Relaxed crystal structures

SmAuBi2 (P4/nmm), relaxed in r2SCAN+rVV10:
{"group": "P4/nmm", "origin": 2, "cell": {"a": 4.596, "c": 9.947}, "sites": [["Sm", "2c", 0.25, 0.25, 0.2348], ["Au", "2a", 0.75, 0.25, 0], ["Bi", "2b", 0.75, 0.25, 0.5], ["Bi", "2c", 0.25, 0.25, 0.8105]]}

Cs2AuBi (Pmma), relaxed in r2SCAN+rVV10:
{"group": "Pmma", "cell": {"a": 7.416, "b": 6.252, "c": 9.009}, "sites": [["Au", "2a", 0, 0, 0], ["Bi", "2e", 0.25, 0, 0.2236], ["Cs", "2f", 0.25, 0.5, 0.9435], ["Cs", "2e", 0.25, 0, 0.6443]]}

Cs2AuBi (P-3m1), relaxed in r2SCAN+rVV10:
{"group": "P-3m1", "cell": {"a": 6.33, "c": 5.417}, "sites": [["Bi", "1a", 0, 0, 0], ["Au", "1b", 0, 0, 0.5], ["Cs", "2d", "1/3", "2/3", 0.3053]]}
